Relaxed point defects in Ca2Zn7 (R-3m)

Each is one defect in a periodic cell, named by the atoms that it adds and removes. Nearby atoms may have rearranged, and its site needn't be the most stable one. Unless it was free, the lattice is the bulk crystal's, which may come from another functional.

One Zn vacancy (Ca12Zn41), relaxed in r2SCAN:
53
Lattice="0 9.3536 0 8.1004 -4.6768 0 -2.7001 -1.5589 -12.7251" pbc="T T T"
Zn -2.686 -1.551 -12.687
Zn 2.699 -1.573 -12.699
Zn -0.013 3.124 -12.699
Ca 2.703 1.56 -12.155
Ca 5.401 -3.121 -12.106
Ca -0.002 6.238 -12.106
Zn 2.702 -3.135 -10.546
Zn -1.333 -0.77 -10.523
Zn 1.347 -0.761 -10.539
Zn 4.055 -0.766 -10.526
Zn 0.015 1.547 -10.539
Zn 5.397 1.548 -10.524
Zn -1.364 3.908 -10.546
Zn 1.364 3.895 -10.526
Zn 4.039 3.9 -10.524
Zn 2.692 -1.57 -8.451
Zn -0.014 3.117 -8.451
Ca 5.404 -3.116 -8.358
Zn -0.001 -0.001 -8.432
Zn 5.428 0.012 -8.433
Ca 2.702 1.56 -8.372
Zn 5.4 3.117 -8.425
Zn 2.724 4.695 -8.433
Ca 0.003 6.238 -8.358
Zn 2.705 -3.122 -6.364
Zn 1.345 -0.78 -6.368
Zn 4.054 -0.771 -6.368
Zn -0.003 1.554 -6.368
Zn -1.351 3.904 -6.364
Zn 1.359 3.896 -6.368
Zn 5.401 1.583 -6.303
Zn 4.072 3.886 -6.303
Zn 6.728 3.884 -6.301
Ca 5.398 -3.232 -4.331
Zn 2.684 -1.568 -4.302
Zn 5.408 -0.084 -4.281
Zn 0.084 0.048 -4.281
Ca 2.805 1.62 -4.331
Zn -0.016 3.108 -4.302
Zn 2.631 4.726 -4.281
Ca -0.1 6.291 -4.331
Zn 6.727 3.884 -2.259
Zn 1.352 -0.794 -2.18
Zn 4.035 -0.777 -2.194
Zn 6.755 -0.796 -2.182
Zn -0.012 1.568 -2.18
Zn 5.394 1.576 -2.244
Zn 1.344 3.883 -2.194
Zn 4.061 3.883 -2.244
Zn 2.688 6.248 -2.182
Ca 5.395 -3.122 -0.624
Ca 2.701 1.56 -0.625
Ca -0.006 6.233 -0.624

One Ca vacancy (Ca11Zn42), relaxed in r2SCAN:
53
Lattice="0 9.3536 0 8.1004 -4.6768 0 -2.7001 -1.5589 -12.7251" pbc="T T T"
Zn 2.698 -1.658 -12.709
Zn -2.614 -1.509 -12.711
Zn -0.087 3.166 -12.709
Ca 5.403 -3.118 -12.14
Ca 0.002 6.238 -12.14
Zn 2.703 -3.224 -10.555
Zn -1.441 3.953 -10.555
Zn 1.389 -0.804 -10.548
Zn 4.023 -0.823 -10.535
Zn -1.253 -0.723 -10.539
Zn -0.002 1.605 -10.548
Zn 5.432 1.612 -10.54
Zn 1.298 3.895 -10.535
Zn 4.112 3.898 -10.54
Ca 2.706 1.563 -8.522
Ca 5.401 -3.119 -8.38
Zn 2.69 -1.571 -8.447
Zn 0.048 0.028 -8.437
Zn 5.39 0.017 -8.44
Zn -0.016 3.115 -8.447
Zn 5.404 3.12 -8.435
Zn 2.71 4.659 -8.44
Ca -0.001 6.237 -8.38
Zn 2.696 -3.109 -6.366
Zn -1.339 -0.773 -6.371
Zn 1.356 -0.779 -6.367
Zn 4.048 -0.787 -6.369
Zn 5.399 1.543 -6.374
Zn 0.003 1.564 -6.367
Zn -1.345 3.889 -6.366
Zn 1.342 3.899 -6.369
Zn 4.036 3.904 -6.374
Ca 5.396 -3.124 -4.31
Zn 2.683 -1.562 -4.277
Zn 0.039 0.022 -4.293
Zn 5.407 -0.039 -4.296
Ca 2.702 1.56 -4.327
Zn -0.011 3.105 -4.277
Zn 5.381 3.107 -4.349
Zn 2.669 4.702 -4.296
Ca -0.007 6.235 -4.31
Zn 5.392 1.566 -2.269
Zn 4.052 3.887 -2.269
Zn 6.731 3.886 -2.278
Zn 1.354 -0.778 -2.15
Zn 4.051 -0.792 -2.162
Zn 6.744 -0.802 -2.151
Zn 0.003 1.561 -2.15
Zn 1.34 3.904 -2.162
Zn 2.677 6.241 -2.151
Ca 2.898 1.673 -0.522
Ca 7.893 1.675 -0.515
Ca 5.397 5.998 -0.515
